Relaxed structures: Fm-3m Ag(100) on Fd-3m Pd13Te3(100)

10 cells of Ag(100) on 1 of Pd13Te3(100), with [021] along [011]; the film is strained by −1.3% and −1.3% in the plane and +1.8% along its normal. The learned potential PET-MAD placed the film on the substrate, for up to three pairs of terminations. DFT then relaxed up to 6 Å on each side of the interface, with the rest of the substrate held and the rest of the film rigid, and the same atoms of each slab alone.

The interface (Ag60Pd52Te12), relaxed in r2SCAN+rVV10:
124
Lattice="9.0118 0 0 0 9.0118 0 0 0 38.4" pbc="T T F"
Te 6.813 0.006 7.093
Pd 4.476 6.573 7.221
Pd 2.537 4.554 7.329
Pd 0.064 2.991 7.734
Te 0.123 5.572 7.888
Pd 0.062 0.182 8.424
Pd 6.667 2.115 8.617
Pd 6.813 6.839 8.55
Pd 2.214 7.044 8.577
Pd 4.547 8.989 8.644
Pd 2.41 2.116 8.671
Pd 4.861 4.412 8.83
Pd 7.494 4.458 9.71
Pd 1.622 4.483 9.86
Te 4.452 6.706 10.03
Te 4.508 2.192 10.123
Pd 0.008 6.855 10.248
Pd 2.111 0.034 10.323
Pd 0.035 2.181 10.293
Pd 6.955 8.99 10.32
Pd 6.612 6.542 11.633
Pd 4.525 8.968 11.603
Pd 2.389 2.443 11.705
Pd 6.649 2.452 11.665
Pd 2.374 6.585 11.686
Te 0.003 0.004 11.77
Pd 4.491 4.496 11.768
Pd 9.002 4.512 11.962
Pd 0 2.064 13.178
Pd 0 6.948 13.178
Pd 2.253 0 13.312
Pd 6.759 0 13.312
Te 2.253 4.506 13.312
Te 6.759 4.506 13.312
Pd 4.506 2.064 13.446
Pd 4.506 6.948 13.446
Pd 4.487 4.513 14.746
Pd 6.919 2.35 14.827
Pd 8.969 4.556 14.793
Pd 6.82 6.608 14.865
Te 4.577 8.974 14.857
Pd 0.064 0.102 15.007
Pd 2.165 6.602 14.987
Pd 2.041 2.532 15.109
Pd 2.482 0.048 16.29
Pd 6.686 0.038 16.351
Te 8.833 6.961 16.443
Pd 4.697 2.033 16.487
Pd 6.624 4.416 16.637
Pd 4.671 6.834 16.604
Te 8.774 2.642 16.742
Pd 1.386 4.931 17.173
Te 3.883 4.372 17.312
Pd 0.003 0.283 17.9
Pd 6.978 7.268 18.415
Pd 4.882 8.931 18.415
Pd 1.803 2.546 18.491
Pd 6.97 1.873 18.603
Pd 8.323 4.3 18.907
Te 2.407 8.978 18.867
Pd 3.153 6.345 18.958
Pd 5.657 5.099 19.078
Pd 0.511 6.839 19.083
Pd 4.479 2.564 19.159
Ag 8.207 8.747 20.663
Ag 0.132 2.343 20.755
Ag 5.638 0.754 20.931
Ag 1.203 4.936 20.87
Ag 7.542 6.039 20.947
Ag 4.927 7.103 20.871
Ag 6.556 3.374 20.969
Ag 2.857 1.626 21.127
Ag 3.845 4.396 21.059
Ag 2.04 7.689 21.242
Ag 1.056 0.626 23.023
Ag 7.451 1.544 22.991
Ag 8.37 4.207 23.013
Ag 5.704 5.217 23.032
Ag 6.592 7.9 23.007
Ag 4.758 2.498 23.058
Ag 2.013 3.344 23.092
Ag 2.974 6.017 23.146
Ag 0.201 6.899 23.081
Ag 3.888 8.771 23.063
Ag 2.94 1.542 25.149
Ag 6.563 3.357 25.138
Ag 2.037 7.859 25.147
Ag 5.66 0.667 25.151
Ag 0.227 2.429 25.163
Ag 3.869 4.25 25.173
Ag 1.134 5.132 25.176
Ag 7.455 6.048 25.16
Ag 4.771 6.974 25.165
Ag 8.34 8.753 25.16
Ag 1.145 0.645 27.278
Ag 7.454 1.547 27.278
Ag 4.75 2.448 27.278
Ag 2.046 3.349 27.278
Ag 8.355 4.25 27.278
Ag 5.651 5.151 27.278
Ag 2.948 6.053 27.278
Ag 0.244 6.954 27.278
Ag 6.552 7.855 27.278
Ag 3.849 8.756 27.278
Ag 5.648 0.647 29.364
Ag 2.945 1.548 29.364
Ag 0.241 2.45 29.364
Ag 6.549 3.351 29.364
Ag 3.846 4.252 29.364
Ag 1.142 5.153 29.364
Ag 7.451 6.054 29.364
Ag 4.747 6.955 29.364
Ag 2.043 7.857 29.364
Ag 8.352 8.758 29.364
Ag 1.141 0.646 31.41
Ag 7.449 1.547 31.41
Ag 4.746 2.448 31.41
Ag 2.042 3.35 31.41
Ag 8.35 4.251 31.41
Ag 5.647 5.152 31.41
Ag 2.943 6.053 31.41
Ag 0.24 6.954 31.41
Ag 6.548 7.856 31.41
Ag 3.845 8.757 31.41

The strained slab of Fm-3m Ag(100) alone (Ag60), relaxed in r2SCAN+rVV10:
60
Lattice="9.0118 0 0 0 9.0118 0 0 0 24" pbc="T T F"
Ag 5.642 0.646 6.781
Ag 2.939 1.547 6.781
Ag 0.235 2.448 6.781
Ag 6.543 3.349 6.781
Ag 3.84 4.25 6.781
Ag 1.136 5.152 6.781
Ag 7.445 6.053 6.781
Ag 4.741 6.954 6.781
Ag 2.038 7.855 6.781
Ag 8.346 8.756 6.781
Ag 1.137 0.645 8.828
Ag 7.445 1.547 8.828
Ag 4.741 2.448 8.828
Ag 2.038 3.349 8.828
Ag 8.346 4.25 8.828
Ag 5.642 5.151 8.828
Ag 2.939 6.053 8.828
Ag 0.235 6.954 8.828
Ag 6.544 7.855 8.828
Ag 3.84 8.756 8.828
Ag 5.643 0.645 10.931
Ag 2.939 1.546 10.931
Ag 0.236 2.448 10.931
Ag 6.544 3.349 10.931
Ag 3.841 4.25 10.931
Ag 1.137 5.151 10.931
Ag 7.445 6.052 10.931
Ag 4.742 6.953 10.931
Ag 2.038 7.855 10.931
Ag 8.347 8.756 10.931
Ag 1.138 0.645 13.039
Ag 7.446 1.546 13.039
Ag 4.742 2.447 13.039
Ag 2.039 3.348 13.039
Ag 8.347 4.25 13.039
Ag 5.644 5.151 13.039
Ag 2.94 6.052 13.039
Ag 0.237 6.953 13.039
Ag 6.545 7.854 13.039
Ag 3.841 8.755 13.039
Ag 5.641 0.647 15.124
Ag 2.937 1.548 15.124
Ag 0.234 2.449 15.124
Ag 6.542 3.35 15.124
Ag 3.838 4.251 15.124
Ag 1.135 5.152 15.124
Ag 7.443 6.054 15.124
Ag 4.74 6.955 15.124
Ag 2.036 7.856 15.124
Ag 8.344 8.757 15.124
Ag 1.133 0.645 17.17
Ag 7.442 1.547 17.17
Ag 4.738 2.448 17.17
Ag 2.035 3.349 17.17
Ag 8.343 4.25 17.17
Ag 5.639 5.151 17.17
Ag 2.936 6.053 17.17
Ag 0.232 6.954 17.17
Ag 6.541 7.855 17.17
Ag 3.837 8.756 17.17

The interface (Ag60Pd52Te12), relaxed in r2SCAN+rVV10:
124
Lattice="9.0118 0 0 0 9.0118 0 0 0 38.4" pbc="T T F"
Te 7.205 0.002 7.131
Pd 0.055 2.266 7.167
Pd 1.913 4.499 7.163
Pd 0.05 6.72 7.188
Te 8.569 4.487 8.291
Pd 6.613 2.217 8.522
Pd 6.614 6.798 8.527
Pd 0.403 9.008 8.487
Pd 4.691 0.002 8.6
Pd 2.388 2.131 8.591
Pd 2.391 6.879 8.587
Pd 4.182 4.505 8.79
Pd 1.65 4.508 9.864
Te 4.508 2.236 10.048
Pd 6.749 4.507 10.049
Te 4.507 6.776 10.046
Pd 9.003 2.232 10.128
Pd 9.004 6.779 10.13
Pd 7.062 0.002 10.178
Pd 2.289 9.009 10.313
Pd 4.639 0.002 11.576
Pd 6.632 2.332 11.707
Pd 2.369 2.431 11.664
Pd 4.499 4.508 11.74
Pd 2.369 6.581 11.665
Pd 6.629 6.681 11.705
Te 0.096 9.01 11.663
Pd 8.936 4.506 11.881
Pd 0 2.064 13.141
Pd 0 6.948 13.141
Pd 2.253 0 13.274
Pd 6.759 0 13.274
Te 2.253 4.506 13.274
Te 6.759 4.506 13.274
Pd 4.506 2.064 13.408
Pd 4.506 6.948 13.408
Pd 4.479 4.487 14.73
Pd 8.982 4.464 14.735
Te 4.592 0.037 14.828
Pd 6.816 2.406 14.813
Pd 6.933 6.675 14.79
Pd 2.149 2.386 14.95
Pd 2.06 6.51 15.034
Pd 0.088 8.933 14.974
Pd 2.502 8.957 16.274
Pd 6.695 9.002 16.324
Pd 4.708 6.942 16.425
Te 8.763 2.043 16.454
Pd 4.725 2.163 16.606
Pd 6.656 4.601 16.58
Te 8.819 6.352 16.688
Pd 1.408 4.047 17.107
Te 3.9 4.611 17.287
Pd 0.009 8.697 17.878
Pd 4.793 8.992 18.311
Pd 1.851 6.449 18.426
Pd 6.96 7.115 18.484
Pd 6.935 1.504 18.611
Te 2.356 0.045 18.856
Pd 3.163 2.657 18.931
Pd 8.36 4.729 18.855
Pd 0.498 2.176 19.041
Pd 5.727 3.828 18.999
Pd 4.518 6.384 19.118
Ag 8.336 0.279 20.747
Ag 0.177 6.666 20.706
Ag 4.958 1.898 20.844
Ag 1.257 4.09 20.8
Ag 5.731 8.275 20.82
Ag 7.589 2.991 20.932
Ag 6.597 5.629 20.895
Ag 3.912 4.576 21.021
Ag 2.924 7.381 21.072
Ag 2.087 1.353 21.219
Ag 7.499 7.468 22.941
Ag 3.943 0.233 23.014
Ag 6.633 1.115 22.98
Ag 5.762 3.805 23.006
Ag 8.428 4.816 22.966
Ag 2.077 5.664 23.039
Ag 4.821 6.522 22.992
Ag 1.12 8.38 22.985
Ag 0.251 2.119 23.062
Ag 3.033 2.994 23.126
Ag 8.392 0.257 25.116
Ag 2.092 1.15 25.11
Ag 4.826 2.038 25.127
Ag 7.511 2.97 25.124
Ag 1.192 3.886 25.135
Ag 3.928 4.771 25.13
Ag 6.62 5.662 25.094
Ag 0.286 6.584 25.116
Ag 2.997 7.469 25.101
Ag 5.711 8.342 25.106
Ag 3.905 0.258 27.229
Ag 6.608 1.159 27.229
Ag 0.3 2.06 27.229
Ag 3.003 2.961 27.229
Ag 5.707 3.863 27.229
Ag 8.411 4.764 27.229
Ag 2.102 5.665 27.229
Ag 4.806 6.566 27.229
Ag 7.509 7.467 27.229
Ag 1.201 8.368 27.229
Ag 8.408 0.256 29.315
Ag 2.099 1.157 29.315
Ag 4.803 2.058 29.315
Ag 7.506 2.96 29.315
Ag 1.198 3.861 29.315
Ag 3.902 4.762 29.315
Ag 6.605 5.663 29.315
Ag 0.297 6.564 29.315
Ag 3.001 7.466 29.315
Ag 5.704 8.367 29.315
Ag 3.9 0.257 31.361
Ag 6.604 1.159 31.361
Ag 0.296 2.06 31.361
Ag 2.999 2.961 31.361
Ag 5.703 3.862 31.361
Ag 8.406 4.763 31.361
Ag 2.098 5.664 31.361
Ag 4.801 6.566 31.361
Ag 7.505 7.467 31.361
Ag 1.197 8.368 31.361

The interface (Ag60Pd52Te12), relaxed in r2SCAN+rVV10:
124
Lattice="9.0118 0 0 0 9.0118 0 0 0 38.4" pbc="T T F"
Te 2.148 0.003 7.414
Te 6.858 0.021 7.409
Pd 4.503 2.647 7.385
Pd 4.51 6.361 7.387
Pd 9.004 2.273 7.552
Pd 2.358 4.508 7.584
Pd 6.649 4.506 7.585
Pd 0.021 6.709 7.553
Te 9.008 4.493 8.735
Pd 4.508 0.005 8.874
Pd 2.358 2.109 9.001
Pd 6.644 2.113 9.01
Pd 2.37 6.904 9.001
Pd 6.66 6.912 8.988
Pd 9.009 9.001 8.955
Pd 4.504 4.505 9.304
Pd 1.96 4.505 10.425
Pd 7.048 4.512 10.427
Te 4.502 2.21 10.579
Pd 9.011 2.273 10.588
Pd 0.003 6.735 10.589
Te 4.513 6.804 10.572
Pd 2.093 9.01 10.729
Pd 6.917 9.011 10.73
Pd 4.504 0 12.033
Te 0 0 12.159
Pd 2.368 2.368 12.159
Pd 6.644 2.368 12.159
Pd 4.506 4.506 12.159
Pd 2.368 6.644 12.159
Pd 6.644 6.644 12.159
Pd 0 4.506 12.322
Pd 0 2.064 13.619
Pd 0 6.948 13.619
Pd 2.185 0.041 13.741
Pd 6.75 0.036 13.707
Te 2.262 4.481 13.694
Te 6.724 4.491 13.742
Pd 4.521 6.933 13.808
Pd 4.489 1.918 13.957
Pd 4.511 4.462 15.247
Pd 2.281 6.611 15.196
Pd 8.954 4.501 15.256
Pd 6.809 6.63 15.312
Pd 6.847 2.385 15.384
Pd 2.173 2.482 15.376
Pd 8.824 0.052 15.522
Te 4.837 8.787 15.517
Pd 2.44 8.989 16.552
Te 0.126 6.791 16.667
Pd 4.53 2 16.834
Te 0.019 2.325 16.889
Pd 4.402 6.638 17.128
Pd 2.091 4.729 17.175
Pd 6.748 4.661 17.202
Pd 6.622 8.529 17.4
Te 4.412 4.211 18.162
Pd 6.764 2.089 18.338
Pd 0.115 0.317 18.43
Pd 2.311 2.14 18.351
Pd 1.886 7.218 18.557
Pd 4.228 8.865 18.685
Pd 8.953 3.979 18.828
Pd 7.954 6.604 18.873
Ag 6.083 7.681 20.457
Ag 2.372 0.341 20.554
Ag 5.258 1.355 20.64
Ag 6.958 4.738 20.598
Ag 3.542 6.68 20.577
Ag 8.046 2.029 20.686
Ag 0.846 5.731 20.706
Ag 1.637 3.047 20.792
Ag 4.266 3.942 20.846
Ag 8.813 8.326 20.843
Ag 7.004 0.316 22.745
Ag 5.244 5.786 22.716
Ag 7.9 6.578 22.733
Ag 4.331 8.463 22.669
Ag 0.73 1.202 22.802
Ag 3.423 2.088 22.776
Ag 6.151 3.03 22.768
Ag 8.826 3.927 22.753
Ag 2.534 4.857 22.816
Ag 1.682 7.529 22.765
Ag 6.127 7.537 24.843
Ag 8.827 8.416 24.841
Ag 2.535 0.313 24.867
Ag 5.229 1.215 24.855
Ag 7.93 2.122 24.863
Ag 1.632 3.027 24.867
Ag 4.345 3.933 24.854
Ag 7.033 4.834 24.858
Ag 0.724 5.733 24.858
Ag 3.449 6.64 24.862
Ag 7.036 0.322 26.97
Ag 0.728 1.223 26.97
Ag 3.431 2.124 26.97
Ag 6.135 3.025 26.97
Ag 8.838 3.926 26.97
Ag 2.53 4.828 26.97
Ag 5.234 5.729 26.97
Ag 7.937 6.63 26.97
Ag 1.629 7.531 26.97
Ag 4.333 8.432 26.97
Ag 2.527 0.32 29.055
Ag 5.231 1.221 29.055
Ag 7.934 2.122 29.055
Ag 1.626 3.024 29.055
Ag 4.33 3.925 29.055
Ag 7.033 4.826 29.055
Ag 0.725 5.727 29.055
Ag 3.428 6.628 29.055
Ag 6.132 7.529 29.055
Ag 8.835 8.431 29.055
Ag 7.032 0.321 31.101
Ag 0.724 1.222 31.101
Ag 3.427 2.124 31.101
Ag 6.131 3.025 31.101
Ag 8.834 3.926 31.101
Ag 2.526 4.827 31.101
Ag 5.229 5.728 31.101
Ag 7.933 6.63 31.101
Ag 1.625 7.531 31.101
Ag 4.328 8.432 31.101
